Relaxed structures from a DFT study of Co substituting for Si at the coincidence interface of Si-terminated CoSi2(111) with Ti(0001)

They can include metastable forms and reference structures, such as a clean host or a free molecule. Learned potentials proposed many of the starting structures, and made any amorphous part.

A periodic cell (Co36Si69Ti48, net moment 3.1 μB), relaxed in r2SCAN with the first 33 atoms held:
153
Lattice="9.3964 3.255 0 -7.5171 6.51 0 0 0 24.5495" pbc="T T T"
Ti -2.582 3.976 19.993
Ti -0.262 5.551 19.993
Ti -2.786 6.772 19.993
Ti 3.938 2.813 20.149
Ti 2.344 4.962 20.149
Ti 5.002 5.268 20.149
Ti 0.181 2.94 20.342
Ti -5.064 4.898 20.342
Ti -0.746 8.461 20.342
Ti 1.876 1.006 20.948
Ti 7.598 4.386 20.948
Ti 1.81 7.652 20.948
Si 1.96 3.298 22.224
Si 5.571 3.313 22.224
Si 3.753 6.433 22.224
Si 0.003 0.008 22.316
Si -1.723 3.297 22.284
Si -3.803 6.368 22.284
Si -0.104 6.634 22.284
Co 3.776 2.086 22.809
Co -1.877 5.433 22.825
Co 1.795 5.466 22.809
Co 5.712 5.491 22.809
Co 0.103 2.148 22.915
Co -5.711 5.361 22.915
Co -0.022 8.79 22.915
Si -3.765 4.341 23.73
Si 0.013 4.343 23.73
Si 3.761 4.348 23.66
Si -1.878 7.614 23.73
Si 1.922 1.044 23.759
Si 7.541 4.407 23.759
Si 1.82 7.592 23.759
Si 3.77 2.164 0.639
Si -1.873 5.43 0.641
Si 1.871 5.431 0.639
Si 5.649 5.44 0.641
Si 0.029 2.178 0.686
Si -5.641 5.409 0.687
Si -0.009 8.704 0.687
Co -3.748 4.342 1.442
Co 0.004 4.349 1.442
Co 3.762 4.344 1.373
Co -1.878 7.595 1.44
Co 1.906 1.084 1.454
Co 7.517 4.366 1.454
Co 1.869 7.585 1.453
Si 0.006 0.003 2.214
Si -1.872 3.271 2.223
Si 1.891 3.263 2.209
Si 5.635 3.263 2.204
Si -3.743 6.505 2.222
Si -0.007 6.508 2.22
Si 3.763 6.504 2.205
Si -3.749 4.337 3.747
Si 0.011 4.344 3.745
Si 3.766 4.342 3.71
Si -1.876 7.6 3.744
Si 1.882 7.596 3.75
Si 1.892 1.085 3.75
Si 7.529 4.346 3.751
Co -1.865 3.256 4.521
Co 1.892 3.255 4.51
Co 5.644 3.263 4.503
Co -7.506 6.511 4.509
Co -3.75 6.503 4.518
Co 0.002 6.514 4.516
Co 3.762 6.505 4.504
Si 0.013 2.167 5.281
Si 3.771 2.168 5.269
Si -5.632 5.419 5.276
Si -1.871 5.423 5.286
Si 1.883 5.423 5.274
Si 5.644 5.428 5.277
Si 0.007 8.684 5.272
Si 1.89 3.247 6.809
Si -1.861 3.258 6.815
Si 5.653 3.265 6.804
Si -7.503 6.508 6.805
Si -3.743 6.5 6.812
Si 0.001 6.508 6.809
Si 3.758 6.504 6.803
Co 0.011 2.164 7.588
Co 3.783 2.157 7.573
Co -5.623 5.415 7.579
Co -1.866 5.419 7.597
Co 1.866 5.418 7.584
Co 5.653 5.445 7.588
Co 0.013 8.68 7.573
Si 3.767 4.34 8.281
Si 1.887 1.079 8.351
Si -0.006 4.315 8.392
Si 7.525 4.34 8.37
Si -3.749 4.355 8.393
Si -1.855 7.588 8.37
Si 1.898 7.585 8.362
Si 3.758 2.152 9.838
Si -5.631 5.429 9.832
Si 5.637 5.449 9.85
Si 0.047 8.675 9.805
Si 0.006 2.151 9.877
Si -1.869 5.409 9.852
Si 1.853 5.386 9.857
Co 3.738 4.336 10.582
Co 1.865 1.058 10.689
Co 7.513 4.3 10.707
Co -1.777 7.562 10.716
Co 1.927 7.602 10.703
Co -0.082 4.253 10.78
Co -3.759 4.441 10.769
Si 5.556 3.267 11.256
Si 0.135 6.378 11.321
Si 3.797 6.466 11.328
Si -2.067 3.184 11.405
Co 1.935 3.269 11.37
Si -7.509 6.507 11.415
Si -3.682 6.695 11.375
Ti -0.115 8.526 12.479
Ti -5.427 5.484 12.62
Ti -1.837 5.452 12.698
Ti -0.265 2.207 12.812
Ti 2.261 1.794 13.179
Ti 3.721 4.444 13.187
Ti 6.68 4.379 13.306
Ti 0.929 4.6 13.265
Ti 2.096 6.965 13.322
Ti 4.881 1.8 13.401
Ti -3.898 3.43 13.444
Ti 1.818 9.441 14.179
Ti -0.315 6.338 15.131
Ti -1.756 3.916 15.17
Ti -3.164 6.251 15.179
Ti 6.593 2.382 15.429
Ti 3.293 2.928 15.489
Ti 0.681 3.03 15.456
Ti -5.255 4.576 15.454
Ti 5.244 4.778 15.591
Ti 2.525 5.658 15.563
Ti 1.805 0.702 15.784
Ti -1.395 1.293 15.811
Ti 1.725 8.525 16.471
Ti -3.644 3.381 17.435
Ti -2.775 8.099 17.412
Ti 0.921 4.799 17.545
Ti -1.792 5.403 17.633
Ti 3.714 4.301 17.874
Ti -4.646 6.016 17.944
Ti -1.059 2.673 18.03
Ti 0.094 7.441 18.005
Ti 6.565 3.733 18.12
Ti 1.9 2.144 18.178
Ti 2.972 6.93 18.154
Ti 9.376 3.262 19.006

A periodic cell (Co36Si69Ti48, net moment 4.8 μB), relaxed in r2SCAN with the first 33 atoms held:
153
Lattice="9.3964 3.255 0 -7.5171 6.51 0 0 0 24.5495" pbc="T T T"
Ti -2.582 3.976 19.993
Ti -0.262 5.551 19.993
Ti -2.786 6.772 19.993
Ti 3.938 2.813 20.149
Ti 2.344 4.962 20.149
Ti 5.002 5.268 20.149
Ti 0.181 2.94 20.342
Ti -5.064 4.898 20.342
Ti -0.746 8.461 20.342
Ti 1.876 1.006 20.948
Ti 7.598 4.386 20.948
Ti 1.81 7.652 20.948
Si 1.96 3.298 22.224
Si 5.571 3.313 22.224
Si 3.753 6.433 22.224
Si 0.003 0.008 22.316
Si -1.723 3.297 22.284
Si -3.803 6.368 22.284
Si -0.104 6.634 22.284
Co 3.776 2.086 22.809
Co -1.877 5.433 22.825
Co 1.795 5.466 22.809
Co 5.712 5.491 22.809
Co 0.103 2.148 22.915
Co -5.711 5.361 22.915
Co -0.022 8.79 22.915
Si -3.765 4.341 23.73
Si 0.013 4.343 23.73
Si 3.761 4.348 23.66
Si -1.878 7.614 23.73
Si 1.922 1.044 23.759
Si 7.541 4.407 23.759
Si 1.82 7.592 23.759
Si 3.777 2.165 0.64
Si -1.867 5.432 0.64
Si 1.883 5.431 0.64
Si 5.657 5.441 0.64
Si 0.04 2.177 0.686
Si -5.634 5.41 0.687
Si -0.001 8.703 0.688
Co -3.741 4.345 1.441
Co 3.774 4.343 1.375
Co 0.015 4.352 1.44
Co -1.87 7.596 1.445
Co 1.917 1.082 1.456
Co 7.529 4.365 1.455
Co 1.877 7.584 1.458
Si -1.861 3.273 2.203
Si 1.903 3.263 2.211
Si 5.648 3.263 2.214
Si -7.5 6.512 2.221
Si -3.732 6.505 2.234
Si 0.003 6.509 2.227
Si 3.774 6.505 2.212
Si -3.729 4.344 3.739
Si 0.034 4.345 3.74
Si 3.784 4.341 3.708
Si 7.55 4.344 3.748
Si -1.855 7.611 3.748
Si 1.919 1.079 3.753
Si 1.905 7.594 3.758
Co -1.846 3.259 4.489
Co 1.913 3.251 4.517
Co 5.667 3.274 4.522
Co -7.484 6.514 4.523
Co -3.721 6.505 4.541
Co 0.016 6.511 4.527
Co 3.798 6.505 4.515
Si 0.038 2.169 5.283
Si 3.797 2.171 5.266
Si -5.606 5.422 5.278
Si -1.847 5.423 5.305
Si 1.912 5.426 5.256
Si 5.673 5.43 5.301
Si 0.029 8.681 5.278
Si -1.834 3.257 6.719
Si 1.924 3.247 6.812
Si 5.688 3.279 6.817
Si -7.493 6.514 6.816
Si -3.696 6.496 6.832
Si 0.026 6.481 6.814
Si 3.847 6.521 6.811
Co 1.967 5.452 7.547
Co -0.02 2.192 7.623
Co 3.824 2.163 7.57
Co -5.609 5.442 7.58
Co 0.022 8.631 7.577
Co -1.842 5.349 7.665
Co 5.752 5.471 7.666
Si 1.924 1.095 8.324
Si 3.829 4.346 8.284
Si 0.139 4.38 8.3
Si 7.559 4.231 8.375
Si -3.792 4.393 8.415
Si -1.833 7.554 8.402
Si 1.936 7.608 8.369
Co -1.844 3.235 9.171
Si 3.855 2.147 9.843
Si 1.938 5.45 9.817
Si 0.072 8.636 9.823
Si 0.127 2.103 9.89
Si -5.55 5.415 9.873
Si 5.675 5.434 10.02
Si -1.843 5.478 9.967
Co 2.001 1.056 10.627
Co 0.012 4.298 10.593
Co 3.789 4.352 10.565
Co 7.574 4.286 10.744
Co 1.966 7.649 10.719
Co -3.639 4.351 10.848
Co -1.754 7.585 10.783
Si 1.931 3.28 11.204
Si 5.589 3.275 11.325
Si 0.192 6.368 11.338
Si 3.774 6.487 11.349
Si 0.115 0.125 11.408
Si -3.684 6.619 11.439
Ti -1.606 3.05 11.86
Ti 0.023 8.574 12.496
Ti -5.599 5.499 12.793
Ti -1.776 5.58 12.824
Ti 2.078 1.733 13.206
Ti 3.578 4.332 13.175
Ti -3.981 3.454 13.34
Ti 0.724 4.314 13.289
Ti 4.801 1.749 13.377
Ti 1.938 6.779 13.362
Ti 6.556 4.341 13.488
Ti -0.301 0.621 13.971
Ti -1.917 3.565 15.042
Ti -3.286 6.088 15.146
Ti -0.384 5.98 15.294
Ti -0.929 8.653 15.303
Ti 3.305 2.764 15.533
Ti 4.127 7.566 15.482
Ti 0.6 2.915 15.614
Ti 5.343 4.682 15.595
Ti 2.486 5.421 15.563
Ti -5.794 7.055 15.727
Ti 1.658 8.118 15.777
Ti 8.24 4.075 16.376
Ti -2.759 7.974 17.387
Ti -1.967 5.367 17.623
Ti 5.558 6.526 17.579
Ti 0.875 4.77 17.661
Ti 3.714 4.383 17.85
Ti -0.013 7.525 17.831
Ti -4.691 6.048 17.944
Ti -1.126 2.687 18.044
Ti 1.83 2.15 18.142
Ti 6.341 3.725 18.163
Ti 2.759 7.046 18.157
Ti 9.36 3.244 18.935

A periodic cell (Co35Si70Ti48), relaxed in r2SCAN with the first 33 atoms held:
153
Lattice="9.3964 3.255 0 -7.5171 6.51 0 0 0 24.5495" pbc="T T T"
Ti -2.582 3.976 19.993
Ti -0.262 5.551 19.993
Ti -2.786 6.772 19.993
Ti 3.938 2.813 20.149
Ti 2.344 4.962 20.149
Ti 5.002 5.268 20.149
Ti 0.181 2.94 20.342
Ti -5.064 4.898 20.342
Ti -0.746 8.461 20.342
Ti 1.876 1.006 20.948
Ti 7.598 4.386 20.948
Ti 1.81 7.652 20.948
Si 1.96 3.298 22.224
Si 5.571 3.313 22.224
Si 3.753 6.433 22.224
Si 0.003 0.008 22.316
Si -1.723 3.297 22.284
Si -3.803 6.368 22.284
Si -0.104 6.634 22.284
Co 3.776 2.086 22.809
Co -1.877 5.433 22.825
Co 1.795 5.466 22.809
Co 5.712 5.491 22.809
Co 0.103 2.148 22.915
Co -5.711 5.361 22.915
Co -0.022 8.79 22.915
Si -3.765 4.341 23.73
Si 0.013 4.343 23.73
Si 3.761 4.348 23.66
Si -1.878 7.614 23.73
Si 1.922 1.044 23.759
Si 7.541 4.407 23.759
Si 1.82 7.592 23.759
Si 3.783 2.164 0.641
Si -1.859 5.436 0.64
Si 1.896 5.431 0.637
Si 5.663 5.438 0.64
Si 0.05 2.175 0.685
Si -5.629 5.409 0.685
Si 0.007 8.696 0.689
Co -3.736 4.347 1.432
Co 3.785 4.343 1.38
Co 0.031 4.354 1.428
Co 7.539 4.356 1.448
Co 1.924 1.079 1.458
Co -1.863 7.598 1.451
Co 1.889 7.579 1.461
Si -1.85 3.273 2.168
Si 1.915 3.259 2.209
Si 5.66 3.262 2.226
Si -7.49 6.506 2.22
Si -3.723 6.505 2.235
Si 0.013 6.508 2.225
Si 3.788 6.504 2.219
Si -3.705 4.348 3.725
Si 0.066 4.343 3.722
Si 3.805 4.337 3.712
Si 7.571 4.333 3.737
Si 1.936 1.069 3.752
Si -1.836 7.616 3.754
Si 1.934 7.581 3.761
Co -1.815 3.259 4.431
Co 1.933 3.242 4.515
Co 5.691 3.285 4.548
Co -7.472 6.5 4.524
Co -3.703 6.5 4.547
Co 0.036 6.5 4.527
Co 3.845 6.503 4.532
Si 1.945 5.424 5.232
Si 0.068 2.15 5.272
Si 3.821 2.164 5.272
Si -5.59 5.422 5.29
Si -1.831 5.429 5.296
Si 5.713 5.433 5.324
Si 0.046 8.668 5.285
Si -1.776 3.264 6.589
Si 1.965 3.223 6.799
Si 5.722 3.29 6.839
Si -7.489 6.491 6.815
Si -3.684 6.493 6.838
Si 0.05 6.467 6.801
Si 3.922 6.527 6.828
Co 2.048 5.454 7.515
Co -0.027 2.172 7.64
Co 3.854 2.167 7.59
Co -5.607 5.449 7.601
Co 0.026 8.586 7.593
Co -1.831 5.303 7.696
Co 5.9 5.533 7.772
Si 0.255 4.406 8.198
Si 1.944 1.093 8.338
Si 3.896 4.361 8.293
Si 7.591 4.117 8.45
Si -1.838 7.529 8.425
Si 1.947 7.588 8.375
Si -3.845 4.447 8.509
Si -1.718 3.27 9.012
Si 1.915 5.413 9.802
Si 0.103 1.976 9.935
Si 3.825 2.119 9.867
Si -5.629 5.393 9.921
Si 0.031 8.551 9.855
Si -1.986 5.484 10.043
Si 5.673 5.439 10.115
Co -0.093 4.227 10.473
Co 1.961 1.027 10.649
Co 3.756 4.324 10.553
Co 1.907 7.577 10.727
Co 7.538 4.175 10.838
Co -1.803 7.551 10.823
Co -3.778 4.383 10.969
Si 1.868 3.275 11.21
Si 0.154 6.27 11.348
Si 0.086 0.032 11.442
Si 5.515 3.235 11.392
Si 3.701 6.431 11.413
Si -3.747 6.65 11.566
Ti -1.709 3.036 11.775
Ti -0.038 8.503 12.525
Ti -5.659 5.444 12.838
Ti -1.813 5.551 12.867
Ti 2.08 1.697 13.222
Ti 3.529 4.284 13.184
Ti 0.666 4.25 13.336
Ti 5.365 6.65 13.395
Ti 1.852 6.713 13.389
Ti 4.781 1.722 13.475
Ti 6.554 4.301 13.516
Ti -0.298 0.562 13.982
Ti -1.899 3.522 15.049
Ti -3.294 6.041 15.205
Ti -0.382 5.92 15.314
Ti -0.912 8.59 15.326
Ti 4.085 7.547 15.514
Ti 3.272 2.746 15.587
Ti 0.593 2.843 15.648
Ti 5.313 4.607 15.575
Ti 2.481 5.38 15.559
Ti -5.799 7.028 15.78
Ti 1.643 8.086 15.802
Ti 8.207 4.045 16.369
Ti -2.76 7.944 17.398
Ti 5.601 6.487 17.524
Ti 0.911 4.718 17.687
Ti -1.948 5.34 17.668
Ti 3.722 4.404 17.856
Ti -4.652 5.995 17.924
Ti -0.012 7.506 17.864
Ti -1.112 2.657 18.049
Ti 1.831 2.09 18.192
Ti 6.345 3.711 18.169
Ti 2.755 7.024 18.176
Ti 1.847 9.742 18.932

A periodic cell (Co36Si69Ti48, net moment 8.6 μB), relaxed in r2SCAN with the first 33 atoms held:
153
Lattice="9.3964 3.255 0 -7.5171 6.51 0 0 0 24.5495" pbc="T T T"
Ti -2.582 3.976 19.993
Ti -0.262 5.551 19.993
Ti -2.786 6.772 19.993
Ti 3.938 2.813 20.149
Ti 2.344 4.962 20.149
Ti 5.002 5.268 20.149
Ti 0.181 2.94 20.342
Ti -5.064 4.898 20.342
Ti -0.746 8.461 20.342
Ti 1.876 1.006 20.948
Ti 7.598 4.386 20.948
Ti 1.81 7.652 20.948
Si 1.96 3.298 22.224
Si 5.571 3.313 22.224
Si 3.753 6.433 22.224
Si 0.003 0.008 22.316
Si -1.723 3.297 22.284
Si -3.803 6.368 22.284
Si -0.104 6.634 22.284
Co 3.776 2.086 22.809
Co -1.877 5.433 22.825
Co 1.795 5.466 22.809
Co 5.712 5.491 22.809
Co 0.103 2.148 22.915
Co -5.711 5.361 22.915
Co -0.022 8.79 22.915
Si -3.765 4.341 23.73
Si 0.013 4.343 23.73
Si 3.761 4.348 23.66
Si -1.878 7.614 23.73
Si 1.922 1.044 23.759
Si 7.541 4.407 23.759
Si 1.82 7.592 23.759
Si 3.768 2.167 0.641
Si -1.876 5.433 0.642
Si 1.87 5.433 0.641
Si 5.648 5.443 0.641
Si 0.027 2.182 0.688
Si -5.643 5.411 0.688
Si -0.011 8.706 0.688
Co -3.75 4.345 1.443
Co 3.762 4.348 1.375
Co 0.002 4.354 1.443
Co -1.881 7.598 1.443
Co 1.904 1.086 1.456
Co 7.516 4.37 1.456
Co 1.866 7.587 1.456
Si 0.003 0.007 2.215
Si -1.874 3.275 2.224
Si 1.889 3.266 2.209
Si 5.634 3.267 2.209
Si -3.746 6.508 2.224
Si -0.01 6.513 2.224
Si 3.761 6.509 2.209
Si -3.755 4.344 3.749
Si 3.761 4.349 3.712
Si 0.007 4.352 3.749
Si -1.881 7.606 3.749
Si 1.884 1.09 3.755
Si 7.522 4.354 3.755
Si 1.876 7.604 3.755
Co 0.002 0.008 4.512
Co -1.87 3.264 4.523
Co 1.888 3.261 4.509
Co 5.639 3.269 4.509
Co -3.759 6.511 4.522
Co -0.002 6.523 4.523
Co 3.756 6.514 4.509
Si 0.008 2.176 5.288
Si 3.765 2.175 5.276
Si -5.64 5.428 5.289
Si -1.877 5.432 5.287
Si 1.878 5.428 5.277
Si 5.639 5.436 5.277
Si 0.001 8.692 5.289
Si 0.002 0.01 6.806
Si 1.884 3.247 6.812
Si -1.869 3.27 6.819
Si 5.653 3.275 6.812
Si -3.757 6.509 6.818
Si -0.008 6.524 6.819
Si 3.744 6.525 6.812
Co 0 2.168 7.598
Co 3.784 2.162 7.582
Co -5.645 5.44 7.598
Co -1.879 5.434 7.595
Co 1.853 5.421 7.583
Co 5.642 5.462 7.583
Co 0.012 8.692 7.598
Si 3.759 4.348 8.276
Si 1.891 1.105 8.381
Si -0.018 4.322 8.399
Si -3.771 4.377 8.4
Si 7.503 4.351 8.382
Si -1.846 7.601 8.399
Si 1.886 7.587 8.382
Si 3.785 2.165 9.841
Si 1.857 5.418 9.841
Si 5.639 5.461 9.842
Si -0.015 2.107 9.865
Si -1.878 5.433 9.852
Si -5.689 5.482 9.866
Si 0.071 8.709 9.866
Co 3.76 4.348 10.563
Co 1.889 1.135 10.738
Co 7.479 4.333 10.739
Co 1.913 7.575 10.739
Co -0.087 4.264 10.754
Co -3.785 4.467 10.754
Co -1.761 7.569 10.754
Si 1.924 3.321 11.313
Si 5.566 3.272 11.315
Si 3.789 6.451 11.315
Si -2.101 3.226 11.377
Si 0.145 6.343 11.376
Si -3.677 6.731 11.376
Co 0.002 0.008 11.592
Ti -0.144 2.38 12.573
Ti -5.387 5.459 12.574
Ti -0.101 8.461 12.573
Ti -1.878 5.433 12.717
Ti 3.761 4.348 13.187
Ti 2.255 1.643 13.343
Ti 6.856 4.397 13.343
Ti 2.169 7.005 13.344
Ti 4.915 1.766 13.431
Ti 0.948 4.639 13.428
Ti 5.418 6.638 13.431
Ti 0.003 0.006 14.011
Ti -1.859 3.828 15.182
Ti -3.276 6.221 15.182
Ti -0.495 6.251 15.181
Ti 6.565 2.32 15.447
Ti 0.603 2.935 15.447
Ti 4.117 7.79 15.448
Ti 3.279 2.833 15.541
Ti 5.314 4.688 15.541
Ti 2.689 5.524 15.541
Ti 1.628 0.62 16.011
Ti 8.057 4.366 16.01
Ti 1.599 8.062 16.012
Ti -3.722 3.331 17.434
Ti 0.866 4.885 17.433
Ti -2.773 8.083 17.433
Ti -1.875 5.434 17.64
Ti 3.76 4.347 17.892
Ti -1.072 2.72 18.006
Ti -4.628 6.09 18.003
Ti 0.071 7.487 18.005
Ti 1.886 2.24 18.174
Ti 6.523 3.777 18.172
Ti 2.875 7.026 18.174
Ti 0.002 0.009 18.844

A periodic cell (Co36Si69Ti48, net moment 7.7 μB), relaxed in r2SCAN with the first 33 atoms held:
153
Lattice="9.3964 3.255 0 -7.5171 6.51 0 0 0 24.5495" pbc="T T T"
Ti -2.582 3.976 19.993
Ti -0.262 5.551 19.993
Ti -2.786 6.772 19.993
Ti 3.938 2.813 20.149
Ti 2.344 4.962 20.149
Ti 5.002 5.268 20.149
Ti 0.181 2.94 20.342
Ti -5.064 4.898 20.342
Ti -0.746 8.461 20.342
Ti 1.876 1.006 20.948
Ti 7.598 4.386 20.948
Ti 1.81 7.652 20.948
Si 1.96 3.298 22.224
Si 5.571 3.313 22.224
Si 3.753 6.433 22.224
Si 0.003 0.008 22.316
Si -1.723 3.297 22.284
Si -3.803 6.368 22.284
Si -0.104 6.634 22.284
Co 3.776 2.086 22.809
Co -1.877 5.433 22.825
Co 1.795 5.466 22.809
Co 5.712 5.491 22.809
Co 0.103 2.148 22.915
Co -5.711 5.361 22.915
Co -0.022 8.79 22.915
Si -3.765 4.341 23.73
Si 0.013 4.343 23.73
Si 3.761 4.348 23.66
Si -1.878 7.614 23.73
Si 1.922 1.044 23.759
Si 7.541 4.407 23.759
Si 1.82 7.592 23.759
Si 3.771 2.166 0.642
Si -1.872 5.432 0.641
Si 1.873 5.432 0.639
Si 5.65 5.442 0.64
Si 0.03 2.18 0.687
Si -5.64 5.411 0.686
Si -0.008 8.706 0.686
Co -3.747 4.345 1.44
Co 3.765 4.347 1.372
Co 0.006 4.353 1.441
Co -1.876 7.598 1.441
Co 1.908 1.085 1.454
Co 7.518 4.368 1.452
Co 1.87 7.587 1.452
Si 0.007 0.007 2.211
Si -1.87 3.275 2.216
Si 1.894 3.265 2.207
Si 5.638 3.266 2.207
Si -3.741 6.508 2.222
Si -0.004 6.512 2.219
Si 3.765 6.507 2.2
Si -3.746 4.347 3.745
Si 0.022 4.349 3.744
Si 3.77 4.346 3.708
Si 7.527 4.349 3.747
Si -1.871 7.605 3.744
Si 1.885 7.603 3.749
Si 1.895 1.089 3.75
Co 0.011 0.009 4.505
Co -1.859 3.264 4.509
Co 1.905 3.255 4.508
Co 5.643 3.263 4.509
Co -3.746 6.518 4.521
Co 0.008 6.52 4.516
Co 3.764 6.51 4.498
Si 0.017 2.175 5.274
Si 3.777 2.172 5.306
Si -5.628 5.427 5.267
Si -1.865 5.429 5.281
Si 1.888 5.426 5.273
Si 5.651 5.437 5.261
Si 0.011 8.689 5.274
Si 0.016 0.009 6.802
Si -1.854 3.269 6.804
Si 1.901 3.254 6.8
Si 5.663 3.263 6.804
Si -3.741 6.512 6.811
Si 0.006 6.518 6.811
Si 3.762 6.511 6.798
Co 0.025 2.18 7.578
Co 3.792 2.16 7.623
Co -5.626 5.426 7.562
Co -1.862 5.433 7.585
Co 1.871 5.42 7.584
Co 5.662 5.448 7.56
Co 0.019 8.686 7.577
Si 3.78 4.344 8.278
Si 7.535 4.343 8.345
Si 1.898 1.092 8.383
Si -0.006 4.331 8.39
Si -3.744 4.359 8.354
Si -1.838 7.59 8.435
Si 1.899 7.59 8.36
Si -0.027 2.154 9.828
Si -5.649 5.448 9.795
Si -1.839 5.411 9.839
Si 1.852 5.421 9.846
Si 5.659 5.457 9.809
Si 0.085 8.66 9.838
Co 3.805 2.16 9.913
Co 3.769 4.343 10.552
Co 1.813 1.095 10.713
Co 7.522 4.307 10.685
Co -3.766 4.442 10.704
Co 1.95 7.595 10.719
Co -0.08 4.267 10.774
Co -1.66 7.516 10.781
Si 5.633 3.228 11.228
Si -3.667 6.716 11.236
Si 1.904 3.314 11.319
Si 3.821 6.413 11.291
Si -2.09 3.197 11.379
Si -7.509 6.502 11.407
Si 0.191 6.363 11.458
Ti -5.378 5.421 12.465
Ti -0.147 2.307 12.59
Ti -1.92 5.42 12.684
Ti 0.017 8.551 12.701
Ti 4.911 1.727 13.248
Ti 3.735 4.295 13.159
Ti 2.312 1.589 13.277
Ti 6.763 4.447 13.252
Ti 2.231 6.923 13.293
Ti 0.911 4.651 13.466
Ti 5.37 6.65 13.465
Ti -7.225 6.6 14.166
Ti -3.459 6.332 15.132
Ti -1.974 3.911 15.236
Ti -0.637 6.288 15.161
Ti 6.411 2.335 15.416
Ti 0.504 2.929 15.438
Ti 3.191 2.655 15.531
Ti 5.205 4.664 15.518
Ti 4.007 7.815 15.465
Ti 2.645 5.444 15.587
Ti 7.886 4.449 15.823
Ti 1.438 7.925 15.812
Ti 1.156 0.51 16.471
Ti -3.776 3.337 17.441
Ti 0.76 4.924 17.413
Ti 4.773 1.682 17.532
Ti -1.898 5.541 17.634
Ti 3.81 4.33 17.877
Ti -1.015 2.742 17.959
Ti -4.613 6.149 18.016
Ti 0.081 7.526 18.018
Ti 2.867 7.098 18.133
Ti 1.914 2.386 18.153
Ti 6.578 3.841 18.191
Ti -7.514 6.508 19.005

A periodic cell (Co36Si69Ti48, net moment 7.6 μB), relaxed in r2SCAN with the first 33 atoms held:
153
Lattice="9.3964 3.255 0 -7.5171 6.51 0 0 0 24.5495" pbc="T T T"
Ti -2.582 3.976 19.993
Ti -0.262 5.551 19.993
Ti -2.786 6.772 19.993
Ti 3.938 2.813 20.149
Ti 2.344 4.962 20.149
Ti 5.002 5.268 20.149
Ti 0.181 2.94 20.342
Ti -5.064 4.898 20.342
Ti -0.746 8.461 20.342
Ti 1.876 1.006 20.948
Ti 7.598 4.386 20.948
Ti 1.81 7.652 20.948
Si 1.96 3.298 22.224
Si 5.571 3.313 22.224
Si 3.753 6.433 22.224
Si 0.003 0.008 22.316
Si -1.723 3.297 22.284
Si -3.803 6.368 22.284
Si -0.104 6.634 22.284
Co 3.776 2.086 22.809
Co -1.877 5.433 22.825
Co 1.795 5.466 22.809
Co 5.712 5.491 22.809
Co 0.103 2.148 22.915
Co -5.711 5.361 22.915
Co -0.022 8.79 22.915
Si -3.765 4.341 23.73
Si 0.013 4.343 23.73
Si 3.761 4.348 23.66
Si -1.878 7.614 23.73
Si 1.922 1.044 23.759
Si 7.541 4.407 23.759
Si 1.82 7.592 23.759
Si 3.767 2.166 0.638
Si -1.876 5.432 0.639
Si 1.87 5.432 0.638
Si 5.648 5.442 0.639
Si 0.026 2.18 0.688
Si -5.644 5.41 0.685
Si -0.011 8.705 0.685
Co -3.75 4.344 1.438
Co 3.76 4.346 1.37
Co 0.001 4.353 1.439
Co -1.881 7.598 1.438
Co 1.904 1.085 1.451
Co 7.516 4.367 1.452
Co 1.866 7.585 1.451
Si 0.003 0.004 2.209
Si -1.876 3.274 2.217
Si 1.889 3.265 2.202
Si 5.633 3.265 2.199
Si -3.745 6.507 2.215
Si -0.011 6.511 2.214
Si 3.761 6.506 2.199
Si 1.883 1.09 3.747
Si -3.751 4.341 3.741
Si 0.004 4.347 3.741
Si 3.759 4.344 3.704
Si 7.525 4.351 3.748
Si -1.883 7.605 3.741
Si 1.875 7.603 3.746
Co 0.005 0.009 4.505
Co -1.867 3.257 4.516
Co 1.881 3.258 4.502
Co 5.64 3.269 4.497
Co -3.76 6.51 4.51
Co -0.005 6.517 4.508
Co 3.758 6.51 4.492
Si 0.007 2.171 5.299
Si 3.764 2.175 5.26
Si -5.637 5.422 5.271
Si -1.879 5.428 5.275
Si 1.879 5.429 5.261
Si 5.637 5.434 5.268
Si 0.002 8.688 5.265
Si 0.003 0 6.792
Si -1.87 3.27 6.801
Si 1.885 3.252 6.796
Si 5.65 3.275 6.797
Si -3.757 6.509 6.803
Si -0.013 6.513 6.801
Si 3.75 6.515 6.793
Co 0 2.167 7.608
Co 3.78 2.165 7.562
Co -5.633 5.425 7.573
Co -1.886 5.429 7.583
Co 1.854 5.426 7.563
Co 5.646 5.458 7.575
Co 0.004 8.68 7.565
Si 3.762 4.352 8.256
Si 1.886 1.088 8.355
Si -0.018 4.331 8.385
Si 7.504 4.34 8.367
Si -3.763 4.364 8.391
Si -1.861 7.592 8.369
Si 1.89 7.594 8.351
Si 3.785 2.163 9.817
Si -5.632 5.446 9.827
Si -1.891 5.434 9.842
Si 1.858 5.428 9.815
Si 5.63 5.468 9.841
Si 0.032 8.674 9.802
Co -0.039 2.146 9.883
Co 3.735 4.352 10.535
Co 1.871 1.108 10.692
Co -0.093 4.282 10.742
Co 7.477 4.298 10.715
Co -1.78 7.569 10.734
Co 1.919 7.611 10.702
Co -3.767 4.452 10.775
Si 1.882 3.304 11.273
Si 5.527 3.278 11.289
Si 0.149 6.36 11.336
Si 3.788 6.454 11.322
Si -0.005 0.018 11.406
Si -2.05 3.194 11.409
Si -3.7 6.728 11.381
Ti -0.12 8.503 12.476
Ti -5.449 5.465 12.573
Ti -0.113 2.253 12.718
Ti -1.861 5.47 12.7
Ti 3.729 4.388 13.164
Ti 2.359 1.653 13.258
Ti 6.77 4.393 13.297
Ti 2.094 6.966 13.316
Ti -3.921 3.401 13.45
Ti 0.915 4.643 13.379
Ti 4.949 1.809 13.473
Ti 1.824 9.475 14.168
Ti -1.742 3.92 15.179
Ti -3.131 6.272 15.241
Ti -0.311 6.362 15.179
Ti -5.216 4.619 15.426
Ti 6.647 2.403 15.454
Ti 3.301 2.943 15.524
Ti 0.681 2.994 15.465
Ti 5.274 4.757 15.591
Ti 2.614 5.689 15.551
Ti 1.822 0.7 15.825
Ti -1.384 1.293 15.832
Ti 1.754 8.523 16.474
Ti -3.643 3.397 17.419
Ti -2.739 8.124 17.43
Ti 0.935 4.832 17.488
Ti -1.78 5.394 17.646
Ti 3.712 4.312 17.881
Ti -1.053 2.688 18.026
Ti -4.634 6.037 17.977
Ti 0.111 7.444 18.018
Ti 6.577 3.747 18.142
Ti 1.91 2.162 18.195
Ti 2.982 6.933 18.16
Ti -0.013 0.014 19.008
